Relaxed point defects in Bi2Sc2In2S9 (P21/m)

Each is one defect in a periodic cell, named by the atoms that it adds and removes. Nearby atoms may have rearranged, and its site needn't be the most stable one. Unless it was free, the lattice is the bulk crystal's, which may come from another functional.

Sc in place of one S atom (Bi12In12S53Sc13, charge +5), loosely relaxed in r2SCAN+rVV10:
90
Lattice="11.0681 0 0.0457 0 11.579 0 -1.1693 0 16.2486" pbc="T T T"
S 9.983 6.753 0.896
S 10.016 2.898 0.992
S 10.017 10.613 0.994
Sc 8.151 0.963 1.321
S 6.513 2.887 1.344
Sc 8.135 4.845 1.272
S 2.926 6.762 1.323
Sc 8.135 8.659 1.275
S 6.515 10.615 1.347
S 2.935 2.923 1.387
S 6.487 6.751 1.352
S 2.936 10.601 1.388
Bi 1.163 0.973 1.791
Bi 1.149 4.847 1.777
Bi 1.148 8.678 1.783
In 5.157 2.935 3.347
In 5.151 10.585 3.345
In 5.124 6.758 3.356
S 9.052 0.959 3.598
S 8.995 4.811 3.612
S 8.997 8.682 3.612
S 3.779 0.972 4.051
S 3.823 4.831 4.199
S 3.821 8.685 4.199
S 0.688 2.901 4.993
S 0.671 6.752 4.991
S 0.688 10.61 4.988
Sc 9.162 2.881 5.18
Sc 9.134 6.746 5.16
Sc 9.159 10.614 5.178
S 6.611 6.753 5.515
S 6.596 2.856 5.561
S 6.593 10.649 5.555
In 4.986 0.967 6.25
In 5.163 4.852 6.482
In 5.165 8.658 6.48
Bi 0.965 0.967 6.798
Bi 1.029 4.835 6.788
Bi 1.034 8.677 6.78
S 9.372 0.964 7.042
S 9.418 4.824 7.066
S 9.423 8.684 7.065
S 3.552 2.869 7.287
S 3.553 10.651 7.286
S 3.567 6.758 7.421
S 6.26 4.717 8.845
S 6.259 8.794 8.844
S 0.426 2.932 9.202
Bi 8.884 3.079 9.212
Bi 8.884 10.426 9.208
S 0.427 10.578 9.201
S 0.441 6.754 9.266
Bi 8.906 6.751 9.527
In 4.321 3.214 9.618
In 4.32 10.298 9.616
In 4.751 6.754 9.683
S 3.113 0.966 10.166
Sc 0.603 0.966 10.925
S 3.216 5.004 10.882
S 3.216 8.507 10.88
S 9.102 0.966 11.145
Sc 0.665 4.833 11.095
Sc 0.666 8.681 11.092
S 9.13 4.75 11.26
S 9.129 8.759 11.258
S 5.537 2.723 11.943
S 5.535 10.778 11.942
S 6.193 6.753 11.957
Sc 7.073 0.96 12.5
In 3.532 0.963 12.59
S 1.148 2.779 12.617
S 1.147 10.736 12.618
S 0.696 6.761 12.702
In 4.945 4.91 13.013
In 4.939 8.592 13.011
Bi 8.797 6.742 14.535
Bi 9.109 2.957 14.702
Bi 9.104 10.53 14.705
S 7.066 4.751 14.85
S 7.139 0.958 14.895
S 3.471 4.861 14.925
Sc 1.808 6.757 14.945
S 3.474 8.653 14.93
S 7.067 8.737 14.851
S 3.55 0.967 14.982
Sc 1.88 2.9 15.06
Sc 1.878 10.611 15.061
S 0.021 0.963 15.405
S -0.008 4.808 15.384
S -0.007 8.696 15.389

Sc in place of one S atom (Bi12In12S53Sc13, charge -1), relaxed in r2SCAN+rVV10:
90
Lattice="11.0681 0 0.0457 0 11.579 0 -1.1693 0 16.2486" pbc="T T T"
S 9.906 6.755 0.938
S 9.925 2.927 0.986
S 9.922 10.583 0.983
S 2.92 3.006 1.289
Sc 8.076 4.798 1.319
S 2.861 6.762 1.324
S 6.436 6.751 1.305
Sc 8.074 8.711 1.318
S 2.916 10.517 1.287
Sc 8.128 0.965 1.401
S 6.445 2.863 1.558
S 6.442 10.644 1.556
Bi 1.038 4.843 1.699
Bi 1.037 8.682 1.697
Bi 1.389 0.974 1.908
In 5.242 6.759 3.394
In 5.128 2.806 3.615
S 8.999 4.835 3.619
S 8.994 8.668 3.618
In 5.135 10.719 3.618
S 9.099 0.959 3.652
S 3.56 0.97 4.058
S 3.916 4.855 4.221
S 3.919 8.667 4.219
S 0.744 2.961 4.88
S 0.797 6.753 4.919
S 0.744 10.546 4.885
Sc 9.235 2.908 5.193
Sc 9.301 6.752 5.199
Sc 9.233 10.594 5.193
S 6.705 6.751 5.512
S 6.666 2.8 5.685
S 6.665 10.705 5.687
In 5.25 4.85 6.534
In 5.242 8.656 6.533
Bi 1.353 0.961 6.552
Bi 1.242 4.818 6.795
Bi 1.24 8.686 6.803
S 9.627 0.968 6.989
S 9.51 4.83 6.995
S 9.51 8.68 6.996
S 3.431 3.058 7.19
S 3.424 10.451 7.192
S 3.579 6.76 7.379
In 6.574 0.965 7.6
S 6.391 4.922 8.817
S 6.382 8.598 8.817
S 0.548 2.905 9.174
Bi 8.985 3.027 9.165
S 0.488 6.756 9.174
Bi 8.998 10.488 9.157
S 0.558 10.612 9.171
Bi 8.8 6.758 9.259
In 4.582 2.825 9.409
In 4.576 10.677 9.414
In 4.744 6.762 9.674
Sc 6.5 0.962 10.6
S 3.271 4.775 10.626
S 3.274 8.745 10.646
S 3.149 0.975 10.947
Sc 0.672 0.975 11.03
S 9.02 0.963 11.044
Sc 0.669 4.853 10.993
Sc 0.667 8.665 10.996
S 9.148 4.837 11.115
S 9.14 8.682 11.113
S 6.02 6.746 12.046
S 6.091 2.802 12.304
S 6.089 10.706 12.314
S 0.648 2.913 12.63
S 0.854 6.76 12.614
S 0.641 10.612 12.632
In 4.639 4.816 12.742
In 4.655 8.682 12.76
In 4.536 0.968 13.062
Bi 8.704 2.88 14.645
Bi 8.697 6.746 14.589
Bi 8.697 10.619 14.642
S 3.329 4.781 14.788
S 3.33 8.729 14.797
Sc 1.594 2.89 14.924
Sc 1.711 6.755 14.946
S 6.897 8.671 14.949
Sc 1.591 10.616 14.921
S 6.9 4.824 14.951
S 3.272 0.963 15.07
S 6.91 0.962 15.075
S -0.157 4.85 15.331
S -0.159 8.655 15.33
S -0.153 0.964 15.446

Sc in place of one S atom (Bi12In12S53Sc13, charge -3), loosely relaxed in r2SCAN+rVV10:
90
Lattice="11.0681 0 0.0457 0 11.579 0 -1.1693 0 16.2486" pbc="T T T"
S 9.82 6.746 0.841
S 9.829 2.875 0.893
S 9.932 10.596 0.946
Sc 8.156 0.863 1.24
Sc 8.118 8.732 1.244
Sc 8.043 4.79 1.257
S 6.424 2.833 1.417
S 2.746 2.879 1.393
S 6.431 6.76 1.437
S 6.388 10.605 1.398
S 2.803 6.737 1.454
S 2.687 10.625 1.464
Bi 1.012 4.818 1.649
Bi 0.867 8.704 1.646
Bi 0.8 0.94 1.676
In 5.268 2.918 3.518
In 5.141 6.74 3.465
In 5.297 10.631 3.538
S 8.962 0.967 3.637
S 9.015 4.803 3.567
S 8.976 8.699 3.615
S 3.926 0.979 4.265
S 3.89 4.799 4.337
S 3.92 8.72 4.302
S 0.809 2.862 4.934
S 0.837 6.789 4.89
S 0.797 10.631 4.965
Sc 9.289 6.762 5.138
Sc 9.291 2.898 5.184
Sc 9.279 10.606 5.213
S 6.727 2.921 5.647
S 6.71 6.731 5.562
S 6.73 10.634 5.66
In 5.221 1.006 6.57
In 5.241 8.642 6.596
Bi 1.124 4.855 6.705
In 5.258 4.867 6.677
Bi 1.077 0.965 6.817
Bi 1.062 8.675 6.775
S 9.583 4.892 6.908
S 9.526 0.979 7.024
S 9.53 8.644 6.984
S 3.686 10.668 7.434
S 3.658 2.899 7.484
S 3.617 6.759 7.498
S 6.407 8.642 8.833
S 6.447 1.106 8.96
S 6.363 4.854 8.997
S 0.668 2.884 9.19
S 0.596 6.701 9.167
S 0.617 10.594 9.198
Bi 9.118 2.836 9.422
Bi 8.99 6.673 9.361
In 4.798 10.597 9.71
Bi 8.989 10.632 9.7
In 4.702 2.927 9.834
In 4.812 6.81 9.838
S 3.354 0.894 10.82
S 3.371 4.843 10.897
S 3.413 8.773 10.87
Sc 0.831 0.952 10.957
Sc 0.874 8.623 11.002
Sc 0.787 4.821 11.102
S 9.275 4.839 11.233
S 9.381 8.511 11.245
Sc 7.563 1.163 11.338
S 6.719 10.493 11.552
S 6.028 6.917 12.188
S 5.865 2.702 12.268
S 0.819 2.834 12.615
S 0.999 6.755 12.638
S 0.83 10.642 12.64
In 4.862 4.942 13.109
In 4.644 0.371 13.229
In 4.879 9.052 13.201
Bi 9.183 11.067 13.288
Bi 8.7 2.691 14.439
Bi 8.54 6.915 14.472
S 6.974 0.781 14.865
S 6.905 4.795 14.891
Sc 1.603 2.9 15.028
S 3.306 4.796 14.963
S 6.857 8.781 14.952
S 3.169 0.975 15.138
Sc 1.651 6.742 15.081
S 3.223 8.667 15.057
Sc 1.594 10.565 15.138
S -0.237 0.976 15.29
S -0.186 4.835 15.302
S -0.18 8.609 15.315

Sc in place of one S atom (Bi12In12S53Sc13, charge +2, atomic moments summing to 0.7 μB), loosely relaxed in r2SCAN+rVV10:
90
Lattice="11.0681 0 0.0457 0 11.579 0 -1.1693 0 16.2486" pbc="T T T"
S 9.914 6.757 0.947
S 9.938 2.913 0.99
S 9.936 10.601 0.991
Sc 8.1 0.963 1.3
Sc 8.069 4.827 1.303
Sc 8.067 8.677 1.304
S 6.422 6.751 1.421
S 2.879 2.901 1.484
S 6.429 2.879 1.451
S 2.889 6.764 1.471
S 2.878 10.627 1.485
S 6.43 10.625 1.454
Bi 1.041 4.834 1.749
Bi 1.041 8.693 1.749
Bi 1.034 0.976 1.76
In 5.045 2.904 3.443
In 5.02 6.758 3.399
In 5.043 10.611 3.442
S 9.048 0.961 3.63
S 8.971 4.87 3.63
S 8.963 8.628 3.633
S 3.828 0.969 4.435
S 3.831 4.823 4.41
S 3.832 8.691 4.41
S 0.697 3.215 4.763
S 0.693 10.291 4.764
S 0.792 6.756 5.069
Sc 9.204 2.92 5.178
Sc 9.248 6.748 5.235
Sc 9.201 10.581 5.177
S 6.705 6.749 5.489
S 6.645 2.91 5.566
S 6.643 10.598 5.566
Bi 1.082 0.963 6.095
In 5.352 0.965 6.618
In 5.332 4.905 6.563
In 5.337 8.598 6.56
Bi 1.092 4.844 6.829
Bi 1.093 8.669 6.831
S 9.618 0.965 6.957
S 9.528 4.796 7.098
S 9.529 8.713 7.1
S 3.691 6.756 7.492
S 3.633 2.802 7.671
S 3.643 10.707 7.666
Sc 2.425 0.957 8.836
S 6.478 4.884 8.847
S 6.488 8.626 8.846
S 6.419 0.97 8.932
S 0.567 6.75 9.233
S 0.603 2.764 9.4
Bi 8.977 2.866 9.401
Bi 9.006 6.747 9.447
Bi 8.975 10.623 9.401
S 0.603 10.738 9.404
In 5.07 3.076 9.827
In 4.749 6.754 9.823
In 5.087 10.434 9.827
S 3.306 4.819 10.758
S 3.311 8.697 10.751
Sc 0.778 4.833 11.136
Sc 0.784 8.672 11.135
S 9.238 4.774 11.226
S 9.241 8.725 11.227
S 8.988 0.961 11.317
Sc 0.403 0.964 11.392
In 3.628 0.964 12.13
S 6.078 6.753 12.08
S 5.764 2.67 12.163
S 5.765 10.838 12.169
S 0.86 6.755 12.718
S 0.897 2.936 12.778
S 0.902 10.574 12.776
In 4.777 4.791 12.938
In 4.776 8.715 12.936
Bi 8.783 2.859 14.644
Bi 8.803 6.747 14.602
Bi 8.779 10.631 14.645
S 3.406 0.971 14.675
S 6.978 0.959 14.949
S 6.985 4.806 14.916
S 6.982 8.688 14.917
S 3.419 4.85 14.953
S 3.421 8.667 14.954
Sc 1.836 2.872 15.106
Sc 1.765 6.758 15.065
Sc 1.838 10.643 15.106
S -0.065 0.963 15.422
S -0.063 4.828 15.406
S -0.061 8.687 15.405

Sc in place of one S atom (Bi12In12S53Sc13, charge +4, atomic moments summing to 0.5 μB), loosely relaxed in r2SCAN+rVV10:
90
Lattice="11.0681 0 0.0457 0 11.579 0 -1.1693 0 16.2486" pbc="T T T"
S 9.992 6.754 0.897
S 10.019 2.896 0.998
S 10.019 10.617 1.001
Sc 8.147 0.963 1.334
Sc 8.144 4.837 1.284
S 2.929 6.762 1.312
S 6.502 6.752 1.337
Sc 8.143 8.668 1.286
S 2.953 2.908 1.406
S 6.512 2.885 1.383
S 2.953 10.62 1.407
S 6.512 10.617 1.384
Bi 1.182 0.976 1.827
Bi 1.163 4.843 1.798
Bi 1.166 8.683 1.808
In 5.139 6.754 3.342
In 5.159 2.887 3.408
In 5.146 10.63 3.403
S 9.045 0.959 3.608
S 9.043 4.829 3.601
S 9.036 8.664 3.605
S 3.827 0.973 4.247
S 3.825 4.835 4.171
S 3.825 8.674 4.168
S 0.687 2.91 4.975
S 0.694 6.752 4.981
S 0.68 10.596 4.97
Sc 9.157 2.899 5.184
Sc 9.164 6.747 5.182
Sc 9.15 10.597 5.183
S 6.629 2.916 5.548
S 6.616 6.753 5.5
S 6.622 10.583 5.54
In 5.163 4.854 6.464
In 5.161 8.651 6.464
In 5.166 0.961 6.55
Bi 0.995 0.962 6.753
Bi 1.085 4.821 6.79
Bi 1.086 8.687 6.786
S 9.388 0.965 7.035
S 9.417 4.828 7.071
S 9.417 8.681 7.072
S 3.438 10.53 7.24
S 3.451 2.976 7.252
S 3.556 6.755 7.401
S 6.25 4.727 8.839
S 6.248 8.786 8.84
S 0.406 2.933 9.2
Bi 8.858 3.069 9.18
Bi 8.855 10.438 9.175
S 0.403 10.579 9.199
S 0.444 6.756 9.272
Bi 8.91 6.755 9.495
In 4.312 10.322 9.544
In 4.311 3.201 9.558
In 4.735 6.755 9.67
S 3.09 0.967 10.134
Sc 0.587 0.967 10.913
S 3.208 4.992 10.865
S 3.205 8.527 10.851
S 9.091 0.966 11.148
Sc 0.651 4.83 11.086
Sc 0.649 8.687 11.081
S 9.117 4.75 11.236
S 9.114 8.765 11.235
S 5.524 2.721 11.923
S 5.521 10.779 11.92
S 6.17 6.756 11.961
Sc 7.059 0.958 12.488
In 3.53 0.956 12.56
S 1.143 2.776 12.618
S 1.148 10.74 12.617
S 0.69 6.763 12.699
In 4.913 4.902 12.985
In 4.886 8.598 12.969
Bi 8.785 6.745 14.54
Bi 9.11 2.959 14.708
Bi 9.1 10.525 14.712
S 7.139 0.959 14.891
S 7.064 4.748 14.85
S 3.465 4.859 14.918
Sc 1.798 6.758 14.937
S 3.468 8.656 14.923
S 7.062 8.741 14.852
S 3.553 0.968 14.96
Sc 1.877 2.892 15.064
Sc 1.874 10.621 15.065
S 0.022 0.963 15.428
S 0 4.8 15.396
S 0.001 8.707 15.403

Sc in place of one S atom (Bi12In12S53Sc13, charge -2, atomic moments summing to 0.7 μB), relaxed in r2SCAN+rVV10:
90
Lattice="11.0681 0 0.0457 0 11.579 0 -1.1693 0 16.2486" pbc="T T T"
S 9.821 2.885 0.912
S 9.823 6.745 0.858
S 9.919 10.582 0.943
Sc 8.14 0.85 1.291
Sc 8.024 4.808 1.287
Sc 8.109 8.728 1.254
S 2.741 2.844 1.36
S 6.428 2.831 1.422
S 2.803 6.714 1.438
S 6.414 6.765 1.439
S 2.697 10.594 1.439
S 6.378 10.602 1.402
Bi 0.809 0.87 1.648
Bi 1.023 4.788 1.652
Bi 0.882 8.664 1.658
In 5.234 2.918 3.504
In 5.151 6.741 3.483
In 5.271 10.622 3.534
S 8.996 0.973 3.643
S 9.008 4.811 3.579
S 8.972 8.687 3.62
S 3.908 0.975 4.262
S 3.881 4.806 4.337
S 3.905 8.71 4.305
S 0.801 2.877 4.945
S 0.837 6.773 4.887
S 0.792 10.624 4.956
Sc 9.285 2.91 5.188
Sc 9.289 6.763 5.15
Sc 9.277 10.59 5.202
S 6.72 2.912 5.63
S 6.71 6.733 5.579
S 6.726 10.64 5.646
In 5.219 1.006 6.557
In 5.246 8.652 6.595
Bi 1.132 4.856 6.72
In 5.261 4.855 6.673
Bi 1.107 0.963 6.803
Bi 1.084 8.67 6.754
S 9.579 4.897 6.936
S 9.54 0.97 7.019
S 9.547 8.644 6.983
S 3.68 10.668 7.42
S 3.66 2.889 7.49
S 3.638 6.763 7.507
S 6.416 8.676 8.85
S 6.446 1.07 8.97
S 6.375 4.838 8.988
S 0.684 2.86 9.184
S 0.603 6.702 9.17
S 0.616 10.607 9.182
Bi 9.138 2.829 9.328
Bi 9.011 6.702 9.387
Bi 8.988 10.663 9.551
In 4.815 10.589 9.685
In 4.719 2.932 9.829
In 4.824 6.804 9.837
S 3.407 0.879 10.828
S 3.367 4.837 10.884
S 3.433 8.781 10.863
Sc 0.898 0.922 10.968
Sc 0.877 8.638 11.01
Sc 0.781 4.812 11.091
S 9.269 4.803 11.208
S 9.392 8.587 11.212
Sc 7.594 1.213 11.327
S 6.815 10.551 11.629
S 6.037 6.914 12.178
S 5.882 2.715 12.285
S 0.784 2.811 12.599
S 0.978 6.749 12.628
S 0.788 10.621 12.639
In 4.837 4.948 13.081
In 4.692 0.356 13.233
In 4.871 9.03 13.189
Bi 9.022 11.095 13.521
Bi 8.647 2.851 14.532
Bi 8.572 6.962 14.498
S 6.975 0.831 14.907
S 3.296 4.781 14.946
S 6.87 4.852 14.919
Sc 1.604 2.884 15.001
S 3.217 8.655 15.04
S 6.838 8.78 14.964
S 3.174 0.961 15.11
Sc 1.646 6.732 15.065
Sc 1.592 10.56 15.097
S -0.263 0.962 15.257
S -0.203 4.814 15.296
S -0.185 8.593 15.321

Sc in place of one S atom (Bi12In12S53Sc13, charge -4, atomic moments summing to 0.7 μB), loosely relaxed in r2SCAN+rVV10:
90
Lattice="11.0681 0 0.0457 0 11.579 0 -1.1693 0 16.2486" pbc="T T T"
S 9.831 6.75 0.838
S 9.855 2.88 0.939
S 9.939 10.604 0.947
Sc 8.184 0.89 1.229
Sc 8.079 4.774 1.243
Sc 8.129 8.739 1.23
S 6.431 2.838 1.412
S 2.755 2.888 1.403
S 6.451 6.751 1.427
S 6.408 10.622 1.397
S 2.813 6.742 1.452
S 2.693 10.644 1.46
Bi 0.891 8.721 1.647
Bi 0.792 0.979 1.687
Bi 1.013 4.825 1.659
In 5.273 2.916 3.515
In 5.162 6.734 3.455
In 5.339 10.633 3.549
S 8.945 0.967 3.646
S 9.011 4.813 3.576
S 8.969 8.699 3.609
S 3.962 0.971 4.289
S 3.896 4.801 4.329
S 3.947 8.721 4.293
S 0.811 2.862 4.948
S 0.845 6.788 4.895
S 0.811 10.635 4.974
Sc 9.3 6.767 5.136
Sc 9.294 2.903 5.19
Sc 9.293 10.608 5.208
S 6.733 2.921 5.648
S 6.712 6.726 5.557
S 6.745 10.628 5.678
In 5.255 1.008 6.622
In 5.242 8.629 6.6
Bi 1.116 4.854 6.726
In 5.258 4.86 6.678
Bi 1.066 0.971 6.848
Bi 1.057 8.68 6.789
S 9.577 4.903 6.907
S 9.52 0.971 7.014
S 9.53 8.648 6.975
S 3.693 10.656 7.43
S 3.648 2.9 7.478
S 3.602 6.744 7.479
S 6.405 8.581 8.824
S 6.443 1.116 8.992
S 6.347 4.852 9
S 0.618 2.889 9.187
S 0.582 6.707 9.165
S 0.587 10.589 9.189
Bi 8.999 2.839 9.425
Bi 8.964 6.691 9.36
In 4.814 10.595 9.705
Bi 8.924 10.679 9.715
In 4.676 2.911 9.84
In 4.786 6.8 9.835
S 3.306 0.88 10.795
Sc 0.797 0.953 10.936
S 3.349 4.848 10.896
S 3.397 8.77 10.855
Sc 0.855 8.623 11.001
Sc 0.766 4.811 11.083
S 9.25 4.849 11.226
S 9.365 8.519 11.246
Sc 7.695 1.195 11.528
S 6.673 10.53 11.523
S 5.816 2.708 12.222
S 6.019 6.913 12.186
S 0.794 2.832 12.615
S 0.973 6.748 12.636
S 0.832 10.637 12.639
In 4.88 4.924 13.113
In 4.631 0.391 13.183
In 4.892 9.069 13.177
Bi 9.197 10.984 13.332
Bi 8.777 2.625 14.346
Bi 8.533 6.883 14.465
S 6.979 0.802 14.845
S 6.932 4.767 14.878
S 6.87 8.777 14.94
Sc 1.603 2.899 15.028
S 3.303 4.795 14.952
S 3.233 8.665 15.035
S 3.17 0.979 15.124
Sc 1.654 6.744 15.074
Sc 1.605 10.561 15.133
S -0.222 0.972 15.303
S -0.173 4.841 15.315
S -0.169 8.612 15.32

Bi in place of one S atom (Bi13In12S53Sc12, charge -1), loosely relaxed in r2SCAN+rVV10:
90
Lattice="11.0681 0 0.0457 0 11.579 0 -1.1693 0 16.2486" pbc="T T T"
S 9.972 6.757 0.935
S 9.969 2.895 0.981
S 9.971 10.62 0.98
Sc 8.14 4.823 1.315
Sc 8.14 8.686 1.318
Sc 8.142 0.966 1.371
S 2.909 2.907 1.352
S 6.48 2.894 1.409
S 2.907 6.761 1.357
S 6.484 6.752 1.413
S 2.91 10.618 1.352
S 6.481 10.615 1.407
Bi 1.117 0.974 1.699
Bi 1.108 4.832 1.712
Bi 1.115 8.692 1.718
In 5.199 2.904 3.463
In 5.207 6.756 3.469
In 5.201 10.614 3.463
S 9.058 4.805 3.607
S 9.037 8.692 3.614
S 9.042 0.956 3.658
S 3.863 0.969 4.225
S 3.861 4.83 4.228
S 3.864 8.686 4.226
S 0.747 2.882 4.997
S 0.785 6.754 4.956
S 0.745 10.619 4.997
Sc 9.226 2.902 5.243
Sc 9.258 6.749 5.184
Sc 9.224 10.598 5.247
S 6.659 2.898 5.574
S 6.677 6.747 5.574
S 6.658 10.606 5.577
In 5.158 0.964 6.568
In 5.183 4.825 6.576
In 5.183 8.679 6.576
Bi 1.026 0.962 6.846
Bi 1.06 4.826 6.811
Bi 1.06 8.676 6.81
S 9.456 0.966 7.049
S 9.488 4.867 6.993
S 9.485 8.636 6.997
S 3.576 2.904 7.414
S 3.584 6.756 7.397
S 3.574 10.605 7.414
S 6.329 0.964 8.834
S 6.335 4.837 8.877
S 6.336 8.673 8.874
S 0.477 2.897 9.205
S 0.48 6.752 9.189
S 0.479 10.608 9.208
Bi 8.89 6.747 9.389
Bi 8.856 2.902 9.493
Bi 8.856 10.595 9.486
In 4.755 2.895 9.709
In 4.742 6.757 9.705
In 4.751 10.616 9.709
S 3.313 0.969 10.718
S 3.239 4.838 10.659
S 3.236 8.677 10.658
Sc 0.774 0.967 11.009
Sc 0.696 4.832 11.034
Sc 0.696 8.677 11.035
S 9.181 4.879 11.261
S 9.181 8.623 11.255
Bi 8.968 0.959 11.741
S 5.989 2.94 12.111
S 5.985 6.748 12.089
S 5.986 10.557 12.104
S 0.966 2.929 12.628
S 0.903 6.757 12.645
S 0.964 10.587 12.629
In 4.595 4.839 12.825
In 4.596 8.658 12.824
In 4.727 0.959 12.869
Bi 8.757 2.879 14.612
Bi 8.751 6.743 14.574
Bi 8.751 10.601 14.615
S 3.397 0.969 14.9
S 3.395 4.845 14.927
S 6.965 4.825 14.949
S 3.395 8.671 14.925
S 6.959 8.663 14.949
S 6.954 0.955 14.998
Sc 1.746 2.903 14.958
Sc 1.726 6.759 14.978
Sc 1.744 10.611 14.957
S -0.087 0.965 15.334
S -0.093 4.821 15.347
S -0.094 8.689 15.352

Bi in place of one Sc atom (Bi13In12S54Sc11, charge +2), loosely relaxed in r2SCAN+rVV10:
90
Lattice="11.0681 0 0.0457 0 11.579 0 -1.1693 0 16.2486" pbc="T T T"
S 9.943 2.891 0.947
S 9.956 6.753 0.924
S 9.946 10.619 0.949
Sc 8.115 4.821 1.337
Sc 8.114 8.68 1.33
Sc 8.106 0.96 1.353
S 2.892 2.903 1.389
S 6.455 2.888 1.406
S 2.887 6.762 1.362
S 6.467 6.75 1.423
S 2.888 10.621 1.396
S 6.456 10.611 1.416
Bi 1.078 0.976 1.737
Bi 1.085 4.832 1.721
Bi 1.081 8.691 1.722
In 5.164 2.899 3.461
In 5.137 6.747 3.451
In 5.165 10.617 3.468
S 9.055 0.963 3.635
S 9.067 4.822 3.636
S 9.062 8.68 3.633
S 3.839 0.971 4.252
S 3.817 4.819 4.253
S 3.829 8.684 4.252
S 0.742 2.888 4.995
S 0.732 6.76 4.986
S 0.744 10.626 4.99
Sc 9.206 2.89 5.228
Sc 9.201 6.753 5.227
Sc 9.207 10.616 5.228
S 6.649 2.887 5.578
S 6.647 6.755 5.56
S 6.651 10.608 5.581
In 5.171 0.96 6.565
In 5.176 4.826 6.553
In 5.175 8.674 6.559
Bi 1.067 0.971 6.801
Bi 1.103 4.828 6.786
Bi 1.104 8.695 6.783
S 9.471 0.968 7.075
S 9.488 4.805 7.072
S 9.49 8.71 7.066
S 3.584 2.892 7.435
S 3.566 6.748 7.444
S 3.582 10.608 7.439
S 6.334 0.961 8.892
S 6.338 4.838 8.852
S 6.344 8.656 8.854
S 0.468 2.928 9.211
S 0.46 6.755 9.187
S 0.47 10.582 9.216
Bi 8.837 2.936 9.366
Bi 8.827 6.741 9.39
Bi 8.847 10.556 9.361
In 4.761 2.931 9.701
In 4.71 6.744 9.742
In 4.77 10.558 9.698
S 3.382 0.948 10.778
S 3.257 4.779 10.765
S 3.258 8.711 10.752
Sc 0.689 4.91 11.003
Sc 0.685 8.605 11
Bi 0.767 0.972 11.167
S 9.173 0.96 11.233
S 9.171 4.844 11.216
S 9.168 8.658 11.21
S 6.137 2.935 12.014
S 6.048 6.748 12.049
S 6.139 10.558 12.008
S 0.863 6.762 12.661
S 0.666 3.011 12.751
S 0.668 10.514 12.753
In 5.029 0.957 12.939
In 4.757 4.813 12.88
In 4.752 8.684 12.868
Bi 8.762 2.905 14.6
Bi 8.738 6.748 14.567
Bi 8.774 10.587 14.601
S 3.315 0.972 14.676
S 3.41 4.821 14.898
S 6.952 4.821 14.947
S 3.413 8.698 14.893
S 6.955 8.676 14.943
S 6.943 0.955 14.952
Sc 1.755 2.912 15.048
Sc 1.77 6.759 14.991
Sc 1.758 10.606 15.055
S -0.085 4.826 15.341
S -0.084 8.691 15.34
S -0.079 0.964 15.376

Bi in place of one Sc atom (Bi13In12S54Sc11, charge +1, atomic moments summing to 0.7 μB), loosely relaxed in r2SCAN+rVV10:
90
Lattice="11.0681 0 0.0457 0 11.579 0 -1.1693 0 16.2486" pbc="T T T"
S 9.948 2.891 0.942
S 9.954 6.755 0.936
S 9.949 10.62 0.945
Sc 8.113 0.962 1.339
Sc 8.118 4.821 1.327
Sc 8.117 8.683 1.324
S 2.889 2.901 1.384
S 6.459 2.889 1.407
S 2.891 6.761 1.368
S 6.468 6.751 1.421
S 2.886 10.619 1.391
S 6.458 10.613 1.41
Bi 1.077 0.972 1.729
Bi 1.085 4.833 1.733
Bi 1.085 8.683 1.74
In 5.169 2.901 3.462
In 5.142 6.751 3.452
In 5.17 10.616 3.465
S 9.046 0.961 3.629
S 9.064 4.815 3.621
S 9.048 8.687 3.623
S 3.849 0.969 4.254
S 3.825 4.821 4.253
S 3.833 8.688 4.254
S 0.741 2.882 5.003
S 0.728 6.755 4.98
S 0.741 10.629 5.001
Sc 9.21 2.891 5.223
Sc 9.202 6.753 5.208
Sc 9.21 10.612 5.223
S 6.651 2.888 5.573
S 6.642 6.751 5.559
S 6.65 10.61 5.575
In 5.174 0.961 6.578
In 5.172 4.823 6.565
In 5.172 8.677 6.571
Bi 1.064 0.968 6.827
Bi 1.076 4.825 6.806
Bi 1.084 8.689 6.799
S 9.469 4.822 7.042
S 9.476 8.691 7.041
S 9.471 0.966 7.064
S 3.583 2.892 7.44
S 3.566 6.749 7.438
S 3.581 10.611 7.439
S 6.359 0.963 8.876
S 6.336 4.839 8.86
S 6.342 8.66 8.863
S 0.463 2.969 9.177
S 0.46 6.755 9.183
S 0.46 10.536 9.183
Bi 8.848 2.931 9.366
Bi 8.832 6.747 9.387
Bi 8.852 10.564 9.365
In 4.772 2.913 9.712
In 4.708 6.751 9.741
In 4.778 10.582 9.708
S 3.259 4.789 10.75
S 3.259 8.713 10.748
S 3.413 0.956 10.795
Sc 0.684 4.894 11.002
Sc 0.679 8.617 11.006
Bi 0.76 0.967 11.17
S 9.114 0.962 11.215
S 9.164 4.846 11.213
S 9.161 8.657 11.214
S 6.138 2.941 12.039
S 6.137 10.555 12.035
S 6.044 6.746 12.059
S 0.86 6.756 12.66
S 0.687 3.041 12.752
S 0.687 10.476 12.758
In 4.999 0.959 12.939
In 4.737 4.813 12.866
In 4.738 8.682 12.863
Bi 8.78 2.908 14.589
Bi 8.755 6.748 14.58
Bi 8.788 10.584 14.592
S 3.339 0.97 14.733
S 6.964 0.956 14.943
S 3.408 4.827 14.898
S 6.965 4.823 14.945
S 3.412 8.689 14.897
S 6.966 8.674 14.943
Sc 1.756 2.91 15.03
Sc 1.756 6.759 14.986
Sc 1.76 10.605 15.038
S -0.078 0.964 15.368
S -0.087 4.828 15.366
S -0.085 8.687 15.369
